Relaxed structures: Fm-3m CaSe(100) on P21/c ZrO2(111)

6 cells of CaSe(100) on 2 of ZrO2(111), with [011] along [10-1]; the film is strained by −0.7% and −5.0% in the plane and +1.0% along its normal. The learned potential PET-MAD placed the film on the substrate, for up to three pairs of terminations. DFT then relaxed up to 6 Å on each side of the interface, with the rest of the substrate held and the rest of the film rigid, and the same atoms of each slab alone.

The interface (42 Ca, 112 O, 42 Se and 56 Zr atoms), relaxed in r2SCAN+rVV10:
252
Lattice="4.2106 6.7692 0 -10.4429 6.7692 0 0 0 53.76" pbc="T T F"
O -1.206 1.42 7.239
O -4.322 8.189 7.239
O -7.26 8.879 7.497
O 0.067 8.879 7.497
O -9.359 6.332 7.55
O -2.032 6.332 7.55
O -5.835 5.473 7.748
O 1.492 5.473 7.748
Zr -4.005 6.472 8.184
Zr 3.321 6.472 8.184
Zr -7.607 6.897 8.246
Zr -0.28 6.897 8.246
Zr -2.244 2.649 8.43
Zr -5.36 9.418 8.43
Zr 1.758 3.42 8.508
Zr -1.358 10.19 8.508
O -3.645 4.296 8.843
O -6.761 11.065 8.843
O -0.312 3.42 8.889
O -3.428 10.189 8.889
O -5.659 7.636 9.36
O 1.668 7.636 9.36
O -8.627 8.316 9.5
O -1.301 8.316 9.5
O -7.869 5.911 10.028
O -0.542 5.911 10.028
O -3.482 6.562 10.23
O 3.845 6.562 10.23
O -5.646 4.109 10.455
O 1.681 4.109 10.455
O -2.215 3.119 10.647
O -5.331 9.889 10.647
Zr -0.352 4.11 10.967
Zr -3.468 10.879 10.967
Zr -3.73 4.585 11.085
Zr -6.846 11.354 11.085
Zr -8.918 7.319 11.255
Zr -1.591 7.319 11.255
Zr -5.016 7.774 11.365
Zr 2.31 7.774 11.365
O -0.002 1.996 11.695
O -3.118 8.765 11.695
O -7.016 7.738 11.887
O 0.31 7.738 11.887
O -1.9 5.327 12.094
O -5.017 12.096 12.094
O -4.76 6.011 12.353
O 2.567 6.011 12.353
O -4.214 3.557 12.816
O -7.33 10.326 12.816
O 0.249 4.26 13.073
O -2.867 11.029 13.073
O -1.967 1.884 13.309
O -5.083 8.653 13.309
O -8.98 7.597 13.485
O -1.653 7.597 13.485
Zr -0.054 2.285 13.93
Zr -7.072 8.574 13.853
Zr 0.254 8.574 13.853
Zr -3.17 9.054 13.93
Zr -5.205 4.997 14.089
Zr 2.122 4.997 14.089
Zr -1.303 5.477 14.166
Zr -4.419 12.246 14.166
O -6.722 6.454 14.535
O 0.605 6.454 14.535
O -3.292 5.398 14.711
O -6.408 12.167 14.711
O 1.819 3.022 14.946
O -1.297 9.791 14.946
O -1.045 3.725 15.203
O -4.161 10.495 15.203
O -0.495 1.243 15.656
O -3.611 8.012 15.656
O -6.475 8.716 15.913
O 0.852 8.716 15.913
O -8.691 6.34 16.149
O -1.365 6.34 16.149
O -5.261 5.284 16.325
O 2.066 5.284 16.325
Zr -3.353 6.261 16.693
Zr -6.47 13.03 16.693
Zr -6.777 6.74 16.77
Zr 0.549 6.74 16.77
Zr -1.486 2.684 16.929
Zr -4.602 9.453 16.929
Zr -8.026 9.933 17.006
Zr -0.7 9.933 17.006
O -3.003 4.141 17.375
O -6.119 10.91 17.375
O 0.427 3.085 17.551
O -2.689 9.854 17.551
O -4.905 7.478 17.786
O 2.422 7.478 17.786
O -7.768 8.181 18.043
O -0.442 8.181 18.043
O -7.219 5.699 18.496
O 0.108 5.699 18.496
O -2.756 6.403 18.753
O -5.872 13.172 18.753
O -4.972 4.026 18.989
O 2.355 4.026 18.989
O -1.542 2.97 19.165
O -4.658 9.739 19.165
Zr 0.366 3.948 19.533
Zr -2.751 10.717 19.533
Zr -3.058 4.427 19.61
Zr -6.175 11.196 19.61
Zr -1.191 0.85 19.846
Zr -8.21 7.14 19.769
Zr -0.883 7.14 19.769
Zr -4.307 7.619 19.846
O 0.716 1.828 20.215
O -2.4 8.597 20.215
O -6.296 7.54 20.391
O 1.03 7.54 20.391
O -1.186 5.164 20.626
O -4.302 11.933 20.626
O -4.05 5.868 20.883
O 3.277 5.868 20.883
O -6.63 10.196 21.339
O -3.491 3.385 21.358
O 0.94 4.096 21.633
O -2.123 10.861 21.572
O -1.252 1.705 21.845
O -4.362 8.458 21.797
O -8.282 7.439 21.999
O -0.918 7.423 22.017
Zr -6.381 8.438 22.291
Zr 0.985 8.398 22.423
Zr -2.441 8.878 22.406
Zr 0.635 2.112 22.5
Zr -4.506 4.808 22.581
Zr 2.787 4.847 22.636
Zr -7.932 5.319 22.677
Zr -0.578 5.3 22.747
O -6.046 6.294 22.973
O 1.285 6.298 23.111
O -2.589 5.3 23.239
O -5.744 12.105 23.212
O -7.911 9.631 23.475
O -0.554 9.623 23.522
O -3.528 10.292 23.581
O -0.353 3.543 23.801
O 0.302 1.101 24.238
O -2.772 7.886 24.15
O -5.75 8.547 24.254
O -2.543 1.745 24.461
O -7.953 6.057 24.729
O -4.613 5.15 24.76
O -0.638 6.096 24.825
O 2.71 5.08 24.89
Zr -6.031 6.691 25.105
Zr -2.695 6.056 25.171
Zr -5.777 12.767 25.19
Zr -3.868 9.279 25.324
Zr 1.253 6.706 25.409
Zr -7.284 9.708 25.508
Zr -0.691 2.463 25.574
Zr -4.369 3.135 25.628
O -5.416 10.713 25.731
O -2.427 4.105 25.999
O -4.235 7.297 26.113
O -2.204 10.008 26.078
O 1.189 2.847 26.226
O 3.254 7.154 26.287
O -6.828 7.994 26.433
O 0.199 8.174 26.491
Se 0.76 5.545 28.209
Se -4.784 4.448 28.394
Ca -5.561 7.385 28.402
Se -8.411 6.565 28.525
Se -1.341 2.28 28.63
Ca 1.453 2.676 28.555
Ca -2.034 4.975 28.59
Ca 3.469 6.246 28.613
Se -6.267 10.185 28.629
Ca -3.34 10.617 28.577
Se -2.699 7.776 28.688
Ca 0.059 8.315 28.717
Ca -4.833 4.451 31.519
Ca -8.331 6.677 31.503
Se -5.546 7.25 31.5
Ca -6.218 10.078 31.546
Se -3.406 10.635 31.54
Ca -1.344 2.195 31.585
Se 1.435 2.748 31.554
Se -2.032 5 31.551
Ca 0.751 5.553 31.56
Se 3.511 6.145 31.567
Ca -2.749 7.813 31.569
Se 0.074 8.38 31.608
Se -1.358 2.179 34.531
Ca 1.435 2.743 34.531
Se -4.839 4.435 34.531
Ca -2.046 4.999 34.531
Se 0.748 5.563 34.531
Ca 3.541 6.127 34.531
Se -8.32 6.691 34.531
Ca -5.527 7.255 34.531
Se -2.733 7.819 34.531
Ca 0.06 8.383 34.531
Se -6.214 10.076 34.531
Ca -3.421 10.64 34.531
Ca -1.358 2.179 37.52
Se 1.435 2.743 37.52
Ca -4.839 4.435 37.52
Se -2.046 4.999 37.52
Ca 0.748 5.563 37.52
Se 3.541 6.127 37.52
Ca -8.32 6.691 37.52
Se -5.527 7.255 37.52
Ca -2.733 7.819 37.52
Se 0.06 8.383 37.52
Ca -6.214 10.076 37.52
Se -3.421 10.64 37.52
Se -1.358 2.179 40.51
Ca 1.435 2.743 40.51
Se -4.839 4.435 40.51
Ca -2.046 4.999 40.51
Se 0.748 5.563 40.51
Ca 3.541 6.127 40.51
Se -8.32 6.691 40.51
Ca -5.527 7.255 40.51
Se -2.733 7.819 40.51
Ca 0.06 8.383 40.51
Se -6.214 10.076 40.51
Ca -3.421 10.64 40.51
Ca -1.355 2.182 43.51
Se 1.436 2.746 43.47
Ca -4.836 4.439 43.51
Se -2.045 5.002 43.47
Ca 0.75 5.567 43.51
Se 3.542 6.131 43.47
Ca -8.317 6.695 43.51
Se -5.526 7.259 43.47
Ca -2.731 7.823 43.51
Se 0.061 8.387 43.47
Ca -6.212 10.08 43.51
Se -3.42 10.643 43.47
Ca 1.437 2.746 46.39
Ca -2.044 5.003 46.39
Ca 3.542 6.131 46.39
Ca -5.525 7.259 46.39
Ca 0.061 8.387 46.39
Ca -3.42 10.644 46.39
Se -1.356 2.183 46.516
Se -4.837 4.439 46.516
Se 0.749 5.567 46.516
Se -8.318 6.695 46.516
Se -2.732 7.824 46.516
Se -6.213 10.08 46.516

The strained slab of Fm-3m CaSe(100) alone (42 Ca and 42 Se atoms), relaxed in r2SCAN+rVV10:
84
Lattice="4.2106 6.7692 0 -10.4429 6.7692 0 0 0 32" pbc="T T F"
Se -1.34 2.165 7.014
Se -4.821 4.423 7.005
Se 0.762 5.552 7.007
Se -8.303 6.68 7.016
Se -2.717 7.804 7.008
Se -6.198 10.062 7.008
Ca 1.451 2.73 7.136
Ca -2.028 4.984 7.133
Ca 3.556 6.113 7.135
Ca -5.51 7.243 7.135
Ca 0.073 8.372 7.132
Ca -3.405 10.626 7.137
Ca -1.342 2.161 10.004
Ca -4.824 4.421 10.008
Se -2.031 4.985 10.049
Ca 0.762 5.547 10.008
Ca -8.304 6.677 10.003
Ca -2.718 7.805 10.008
Ca -6.198 10.06 10.008
Se 1.451 2.728 10.052
Se 3.556 6.112 10.051
Se -5.511 7.242 10.051
Se 0.075 8.369 10.05
Se -3.405 10.626 10.051
Se -1.341 2.162 13.009
Ca 1.452 2.727 13.009
Se -4.822 4.419 13.009
Ca -2.029 4.983 13.009
Se 0.764 5.547 13.009
Ca 3.557 6.111 13.009
Se -8.303 6.675 13.009
Ca -5.51 7.239 13.009
Se -2.717 7.803 13.009
Ca 0.076 8.367 13.009
Se -6.198 10.06 13.009
Ca -3.405 10.624 13.009
Ca -1.341 2.162 15.999
Se 1.452 2.727 15.999
Ca -4.822 4.419 15.999
Se -2.029 4.983 15.999
Ca 0.764 5.547 15.999
Se 3.557 6.111 15.999
Ca -8.303 6.675 15.999
Se -5.51 7.239 15.999
Ca -2.717 7.803 15.999
Se 0.076 8.367 15.999
Ca -6.198 10.06 15.999
Se -3.405 10.624 15.999
Se -1.341 2.162 18.988
Ca 1.452 2.727 18.988
Se -4.822 4.419 18.988
Ca -2.029 4.983 18.988
Se 0.764 5.547 18.988
Ca 3.557 6.111 18.988
Se -8.303 6.675 18.988
Ca -5.51 7.239 18.988
Se -2.717 7.803 18.988
Ca 0.076 8.367 18.988
Se -6.198 10.06 18.988
Ca -3.405 10.624 18.988
Se 1.453 2.73 21.948
Se -2.028 4.987 21.948
Se 3.558 6.115 21.948
Se -5.509 7.243 21.948
Se 0.077 8.371 21.948
Se -3.404 10.627 21.948
Ca -1.339 2.166 21.988
Ca -4.82 4.423 21.988
Ca 0.767 5.551 21.988
Ca -8.301 6.679 21.988
Ca -2.714 7.807 21.988
Ca -6.195 10.064 21.988
Ca 1.454 2.73 24.869
Ca -2.027 4.987 24.869
Ca 3.559 6.115 24.869
Ca -5.508 7.243 24.869
Ca 0.078 8.371 24.869
Ca -3.403 10.628 24.869
Se -1.339 2.167 24.995
Se -4.82 4.423 24.995
Se 0.766 5.551 24.995
Se -8.301 6.679 24.995
Se -2.715 7.808 24.995
Se -6.196 10.064 24.995
